Relaxed surfaces of Bi2Te3 (P63mc)

Miller indices refer to the conventional cell with roughly a = 4.4 Å, c = 21.4 Å. A slab's termination, or an adsorbate's site, needn't be the most stable one. Unless it was free, the lattice is the bulk crystal's, which may come from another functional.

A (0001) slab (4 Bi and 6 Te atoms), relaxed in r2SCAN+D4 with the first 4 atoms held:
10
Lattice="4.39 0 0 -2.195 3.8019 0 0 0 32.6619" pbc="T T F"
Bi 2.195 1.267 13.048
Te 0 0 14.76
Te 0 2.535 17.902
Bi 0 0 19.617
Te 2.195 1.267 7.238
Bi 0 0 8.948
Te 0 2.535 11
Te 2.195 1.267 21.664
Bi 0 2.535 23.717
Te 0 0 25.427

A (10-10) slab (12 Bi and 18 Te atoms), relaxed in r2SCAN+D4:
30
Lattice="4.39 0 0 0 21.3442 0 0 0 28.4003" pbc="T T F"
Te 0 12.065 7.333
Te 2.195 9.17 8.344
Bi 2.195 13.678 8.455
Bi 0 7.666 9.587
Te 0 16.013 9.825
Te 2.195 5.313 10.996
Te 2.195 12.238 11.018
Bi 2.195 17.881 11.213
Te 0 9.129 12.162
Bi 0 14.013 12.178
Bi 0 3.455 12.371
Te 0 19.641 12.428
Bi 2.195 7.349 13.314
Te 2.195 1.693 13.603
Te 2.195 16.021 13.632
Te 0 5.349 14.769
Te 0 12.365 14.797
Bi 0 18.021 15.086
Te 2.195 8.969 15.973
Bi 2.195 14.127 16.029
Bi 2.195 3.341 16.222
Te 2.195 19.801 16.238
Bi 0 7.209 17.188
Te 0 1.566 17.383
Te 0 15.985 17.405
Te 2.195 5.341 18.575
Bi 2.195 18.338 18.813
Bi 0 3.006 19.945
Te 0 19.842 20.056
Te 2.195 1.393 21.067

A (10-10) slab (12 Bi and 18 Te atoms), relaxed in r2SCAN+D4:
30
Lattice="4.39 0 0 0 21.3442 0 0 0 28.4003" pbc="T T F"
Te 0 12.11 7.256
Te 2.195 9.158 8.361
Bi 2.195 13.699 8.4
Bi 0 7.65 9.599
Te 0 16.034 9.79
Te 2.195 5.298 11.014
Te 2.195 12.233 10.962
Bi 2.195 17.882 11.203
Bi 0 14.003 12.122
Te 0 9.12 12.175
Bi 0 3.447 12.418
Te 0 19.647 12.416
Bi 2.195 7.344 13.327
Te 2.195 1.685 13.646
Te 2.195 16.014 13.601
Te 0 5.341 14.799
Te 0 12.357 14.754
Bi 0 18.016 15.073
Te 2.195 8.975 15.984
Bi 2.195 14.119 15.982
Te 2.195 19.793 16.226
Bi 2.195 3.331 16.278
Bi 0 7.21 17.197
Te 0 1.561 17.439
Te 0 15.97 17.386
Te 2.195 5.362 18.61
Bi 2.195 18.322 18.801
Bi 0 3.027 20
Te 0 19.83 20.039
Te 2.195 1.438 21.145

A (1 1 -2 12) slab (32 Bi and 48 Te atoms), relaxed in r2SCAN+D4 with the first 44 atoms held:
80
Lattice="7.6038 0 0 0 33.9026 0 0 0 29.9837" pbc="T T F"
Bi 2.535 4.652 11.75
Bi 5.069 21.603 11.75
Bi 3.802 13.904 12.708
Bi 3.802 30.855 12.708
Te 5.069 11.119 12.758
Te 2.535 28.07 12.758
Te 2.535 16.899 12.917
Te 5.069 33.85 12.917
Bi 6.336 2.946 13.132
Te 0 5.73 13.08
Bi 1.267 19.898 13.132
Te 0 22.681 13.08
Te 1.267 9.413 14.14
Bi 0 12.198 14.09
Te 6.336 26.365 14.14
Bi 0 29.15 14.09
Te 6.336 15.193 14.299
Te 1.267 32.144 14.299
Bi 2.535 1.241 14.514
Te 3.802 4.024 14.462
Bi 5.069 18.192 14.514
Te 3.802 20.975 14.462
Te 5.069 7.708 15.522
Bi 3.802 10.493 15.472
Te 2.535 24.659 15.522
Bi 3.802 27.444 15.472
Te 2.535 13.488 15.681
Te 5.069 30.439 15.681
Te 0 2.319 15.844
Te 0 19.27 15.844
Bi 1.267 16.487 15.896
Bi 6.336 33.438 15.896
Te 1.267 6.003 16.904
Bi 0 8.788 16.854
Te 6.336 22.954 16.904
Bi 0 25.739 16.854
Te 6.336 11.782 17.063
Te 1.267 28.734 17.063
Te 3.802 0.613 17.226
Te 3.802 17.565 17.226
Bi 5.069 14.782 17.278
Bi 2.535 31.733 17.278
Bi 3.802 7.082 18.236
Bi 3.802 24.033 18.236
Te 2.746 1.154 7.258
Te 4.857 18.106 7.258
Bi 0.365 2.02 8.599
Te 1.032 16.404 8.598
Bi 7.239 18.971 8.599
Te 6.572 33.355 8.598
Bi 4.092 0.717 9.856
Bi 3.512 17.669 9.856
Te 5.009 14.552 10.063
Te 2.595 31.503 10.063
Te 5.211 3.444 10.202
Te 2.393 20.395 10.202
Te 1.257 12.843 11.338
Te 6.346 29.795 11.338
Te 1.419 1.911 11.407
Bi 7.508 15.485 11.355
Te 6.185 18.863 11.407
Bi 0.096 32.437 11.355
Te 2.685 9.825 18.579
Bi 1.362 13.199 18.628
Te 0.009 15.841 18.646
Te 4.919 26.776 18.579
Bi 6.242 30.15 18.628
Te 7.594 32.793 18.646
Te 6.487 8.298 19.785
Te 1.117 25.249 19.785
Te 3.861 14.135 19.92
Te 3.743 31.086 19.92
Bi 5.362 11.02 20.131
Bi 2.242 27.972 20.131
Bi 1.629 9.722 21.384
Te 0.238 12.295 21.388
Bi 5.975 26.673 21.384
Te 7.366 29.246 21.388
Te 4.016 10.582 22.725
Te 3.588 27.534 22.725

A (10-13) slab (16 Bi and 24 Te atoms), relaxed in r2SCAN+D4 with the first 17 atoms held:
40
Lattice="4.39 0 0 2.195 24.2005 0 0 0 27.0567" pbc="T T F"
Bi 4.39 0.544 11.142
Te 4.39 6.02 11.194
Te 4.39 22.335 11.291
Bi 2.195 19.931 11.444
Te 4.39 17.821 11.753
Te 2.195 9.936 11.85
Te 4.39 13.855 12.508
Bi 2.195 6.935 13.12
Bi 4.39 11.151 13.936
Te 4.39 0.859 14.184
Te 2.195 4.228 14.548
Bi 4.39 22.953 14.495
Te 2.195 20.543 14.644
Bi 4.39 18.139 14.797
Te 2.195 16.03 15.106
Te 4.39 8.144 15.203
Te 2.195 12.064 15.861
Te 4.392 4.57 7.55
Bi 4.388 14.71 7.69
Te 2.194 7.745 7.761
Bi 2.197 2.674 7.932
Te 2.196 24.163 7.976
Te 4.39 11.969 8.401
Bi 4.39 22.025 8.363
Te 2.196 19.722 8.53
Te 2.193 15.68 9.432
Bi 4.389 8.515 9.558
Bi 2.195 12.715 10.64
Te 2.197 2.656 10.934
Bi 4.39 5.364 16.423
Te 4.394 23.176 17.42
Bi 2.198 9.572 17.512
Bi 2.196 20.88 17.567
Te 4.382 2.392 17.698
Te 4.391 18.735 17.967
Bi 2.196 16.048 18.084
Te 4.391 14.128 18.395
Te 2.194 6.141 18.648
Te 4.393 10.282 19.325
Bi 2.19 3.414 19.408
